Relaxed structures: Pnnm FeP2(010) on P63mc ZnO(10-10)

4 cells of FeP2(010) on 3 of ZnO(10-10), with [001] along [0001]; the film is strained by −1.4% and −4.0% in the plane and +1.1% along its normal. The learned potential PET-MAD placed the film on the substrate, for up to three pairs of terminations. DFT then relaxed up to 6 Å on each side of the interface, with the rest of the substrate held and the rest of the film rigid, and the same atoms of each slab alone.

The interface (32 Fe, 48 O, 64 P and 48 Zn atoms), relaxed in r2SCAN+rVV10:
192
Lattice="0 5.2019 0 -9.6961 0 0 0 0 57.6" pbc="T T F"
O -8.083 3.217 6.954
O -4.851 3.217 6.954
O -1.619 3.217 6.954
Zn -8.087 5.027 7.277
Zn -4.855 5.027 7.277
Zn -1.623 5.027 7.277
Zn -6.467 2.608 7.755
Zn -3.235 2.608 7.755
Zn -0.003 2.608 7.755
O -6.471 0.644 7.882
O -3.239 0.644 7.882
O -0.007 0.644 7.882
O -6.465 3.235 9.712
O -3.233 3.235 9.712
O -0.001 3.235 9.712
Zn -6.465 5.194 9.784
Zn -3.233 5.194 9.784
Zn -0.001 5.194 9.784
Zn -8.081 2.624 10.629
Zn -4.849 2.624 10.629
Zn -1.617 2.624 10.629
O -8.081 0.644 10.661
O -4.849 0.644 10.661
O -1.617 0.644 10.661
Zn -8.08 0.002 12.515
Zn -4.848 0.002 12.515
Zn -1.616 0.002 12.515
O -8.08 3.228 12.515
O -4.848 3.228 12.515
O -1.616 3.228 12.515
O -6.464 0.627 13.448
O -3.232 0.627 13.448
O 0 0.627 13.448
Zn -6.464 2.603 13.448
Zn -3.232 2.603 13.448
Zn 0 2.603 13.448
Zn -6.464 0.002 15.314
Zn -3.232 0.002 15.314
Zn 0 0.002 15.314
O -6.464 3.228 15.314
O -3.232 3.228 15.314
O 0 3.228 15.314
O -8.08 0.627 16.247
O -4.848 0.627 16.247
O -1.616 0.627 16.247
Zn -8.08 2.603 16.247
Zn -4.848 2.603 16.247
Zn -1.616 2.603 16.247
Zn -8.08 0.002 18.113
Zn -4.848 0.002 18.113
Zn -1.616 0.002 18.113
O -8.08 3.228 18.113
O -4.848 3.228 18.113
O -1.616 3.228 18.113
O -6.464 0.627 19.046
O -3.232 0.627 19.046
O 0 0.627 19.046
Zn -6.464 2.603 19.046
Zn -3.232 2.603 19.046
Zn 0 2.603 19.046
Zn -6.464 0.002 20.912
Zn -3.232 0.002 20.912
Zn 0 0.002 20.912
O -6.464 3.228 20.912
O -3.232 3.228 20.912
O 0 3.228 20.912
O -8.08 0.627 21.845
O -4.848 0.627 21.845
O -1.616 0.627 21.845
Zn -8.08 2.603 21.845
Zn -4.848 2.603 21.845
Zn -1.616 2.603 21.845
Zn -4.835 0.013 23.694
O -8.101 3.22 23.721
O -1.56 3.223 23.703
O -4.811 3.251 23.668
Zn -8.142 5.193 23.72
Zn -1.556 5.192 23.718
Zn -6.417 2.588 24.542
O -6.504 0.63 24.559
O -3.183 0.628 24.575
Zn -3.216 2.589 24.586
Zn -9.694 2.578 24.662
O -0.006 0.596 24.88
Zn -6.302 0.006 26.405
O -6.301 3.272 26.36
O -3.164 3.258 26.387
Zn -3.352 5.185 26.417
O -9.647 3.217 26.559
Zn -9.685 5.19 26.761
O -4.839 0.821 27.202
Zn -7.88 2.717 27.25
Zn -1.605 2.749 27.465
O -7.852 0.599 27.641
Zn -4.766 2.695 27.599
O -2.013 0.582 27.895
P -7.852 0.509 29.308
P -2.772 0.521 29.348
P -2.712 3.126 29.416
P -7.724 3.14 29.471
Fe -4.345 1.858 30.085
Fe -4.345 4.382 30.061
Fe -9.273 1.82 30.23
Fe -9.28 4.426 30.227
P -5.992 0.52 30.62
P -5.995 3.122 30.816
P -1.198 0.523 30.862
P -1.169 3.125 30.95
P -3.61 4.418 32.148
P -8.449 1.826 32.203
P -3.613 1.821 32.161
P -8.451 4.414 32.203
Fe -6.854 0.518 32.87
Fe -2.018 0.517 32.918
Fe -6.834 3.12 32.921
Fe -2.009 3.12 32.951
P -5.241 4.423 33.647
P -5.243 1.815 33.655
P -0.41 1.812 33.683
P -0.41 4.425 33.684
P -7.663 0.52 34.994
P -2.814 0.52 34.994
P -7.663 3.121 34.994
P -2.814 3.121 34.994
Fe -9.276 1.817 35.743
Fe -4.428 1.817 35.743
Fe -9.276 4.418 35.743
Fe -4.428 4.418 35.743
P -6.039 0.518 36.497
P -1.191 0.518 36.497
P -6.039 3.119 36.497
P -1.191 3.119 36.497
P -8.465 1.822 37.832
P -3.617 1.822 37.832
P -8.465 4.423 37.832
P -3.617 4.423 37.832
Fe -6.854 0.519 38.586
Fe -2.006 0.519 38.586
Fe -6.854 3.12 38.586
Fe -2.006 3.12 38.586
P -5.239 1.82 39.335
P -0.391 1.82 39.335
P -5.239 4.421 39.335
P -0.391 4.421 39.335
P -7.663 0.52 40.676
P -2.814 0.52 40.676
P -7.663 3.121 40.676
P -2.814 3.121 40.676
Fe -9.276 1.817 41.426
Fe -4.428 1.817 41.426
Fe -9.276 4.418 41.426
Fe -4.428 4.418 41.426
P -6.039 0.518 42.179
P -1.191 0.518 42.179
P -6.039 3.119 42.179
P -1.191 3.119 42.179
P -8.465 1.822 43.515
P -3.617 1.822 43.515
P -8.465 4.423 43.515
P -3.617 4.423 43.515
Fe -6.854 0.519 44.268
Fe -2.006 0.519 44.268
Fe -6.854 3.12 44.268
Fe -2.006 3.12 44.268
P -5.239 1.82 45.017
P -0.391 1.82 45.017
P -5.239 4.421 45.017
P -0.391 4.421 45.017
P -7.679 0.522 46.337
P -2.831 0.522 46.337
P -7.679 3.123 46.337
P -2.831 3.123 46.337
Fe -9.272 1.821 47.087
Fe -4.424 1.821 47.087
Fe -9.272 4.422 47.087
Fe -4.424 4.422 47.087
P -6.032 0.521 47.822
P -1.184 0.521 47.822
P -6.032 3.122 47.822
P -1.184 3.122 47.822
P -8.42 1.828 49.176
P -3.572 1.828 49.176
P -8.42 4.429 49.176
P -3.572 4.429 49.176
Fe -6.774 0.526 49.815
Fe -1.926 0.526 49.815
Fe -6.774 3.127 49.815
Fe -1.926 3.127 49.815
P -5.181 1.834 50.731
P -0.333 1.834 50.731
P -5.181 4.434 50.731
P -0.333 4.434 50.731

The strained slab of Pnnm FeP2(010) alone (32 Fe and 64 P atoms), relaxed in r2SCAN+rVV10:
96
Lattice="0 5.2019 0 -9.6961 0 0 0 0 34.56" pbc="T T F"
P -7.638 0.481 6.514
P -2.789 0.484 6.514
P -7.638 3.084 6.514
P -2.789 3.082 6.514
Fe -9.209 1.783 7.473
Fe -4.363 1.783 7.473
Fe -9.211 4.384 7.473
Fe -4.361 4.384 7.473
P -6.033 0.481 8.078
P -1.185 0.483 8.078
P -6.033 3.084 8.078
P -1.185 3.082 8.078
P -8.44 1.783 9.451
P -3.593 1.783 9.451
P -8.441 4.383 9.451
P -3.592 4.383 9.451
Fe -6.843 0.482 10.191
Fe -1.995 0.482 10.191
Fe -6.843 3.083 10.191
Fe -1.995 3.083 10.191
P -5.241 1.782 10.938
P -0.393 1.782 10.938
P -5.241 4.383 10.938
P -0.393 4.383 10.938
P -7.651 0.484 12.268
P -2.803 0.484 12.268
P -7.651 3.085 12.268
P -2.803 3.085 12.268
Fe -9.265 1.781 13.018
Fe -4.417 1.781 13.018
Fe -9.265 4.382 13.018
Fe -4.417 4.382 13.018
P -6.028 0.483 13.771
P -1.179 0.483 13.771
P -6.028 3.083 13.771
P -1.179 3.083 13.771
P -8.454 1.786 15.107
P -3.606 1.786 15.107
P -8.454 4.387 15.107
P -3.606 4.387 15.107
Fe -6.843 0.483 15.86
Fe -1.995 0.483 15.86
Fe -6.843 3.084 15.86
Fe -1.995 3.084 15.86
P -5.228 1.784 16.61
P -0.38 1.784 16.61
P -5.228 4.385 16.61
P -0.38 4.385 16.61
P -7.651 0.484 17.951
P -2.803 0.484 17.951
P -7.651 3.085 17.951
P -2.803 3.085 17.951
Fe -9.265 1.781 18.7
Fe -4.417 1.781 18.7
Fe -9.265 4.382 18.7
Fe -4.417 4.382 18.7
P -6.028 0.483 19.454
P -1.179 0.483 19.454
P -6.028 3.083 19.454
P -1.179 3.083 19.454
P -8.454 1.786 20.789
P -3.606 1.786 20.789
P -8.454 4.387 20.789
P -3.606 4.387 20.789
Fe -6.843 0.483 21.543
Fe -1.995 0.483 21.543
Fe -6.843 3.084 21.543
Fe -1.995 3.084 21.543
P -5.228 1.784 22.292
P -0.38 1.784 22.292
P -5.228 4.385 22.292
P -0.38 4.385 22.292
P -7.667 0.486 23.611
P -2.819 0.486 23.611
P -7.667 3.087 23.611
P -2.819 3.087 23.611
Fe -9.261 1.786 24.362
Fe -4.412 1.786 24.362
Fe -9.261 4.386 24.362
Fe -4.412 4.386 24.362
P -6.021 0.485 25.097
P -1.173 0.485 25.097
P -6.021 3.086 25.097
P -1.173 3.086 25.097
P -8.408 1.792 26.45
P -3.56 1.792 26.45
P -8.408 4.393 26.45
P -3.56 4.393 26.45
Fe -6.762 0.491 27.089
Fe -1.914 0.491 27.089
Fe -6.762 3.091 27.089
Fe -1.914 3.091 27.089
P -5.17 1.798 28.006
P -0.322 1.798 28.006
P -5.17 4.399 28.006
P -0.322 4.399 28.006
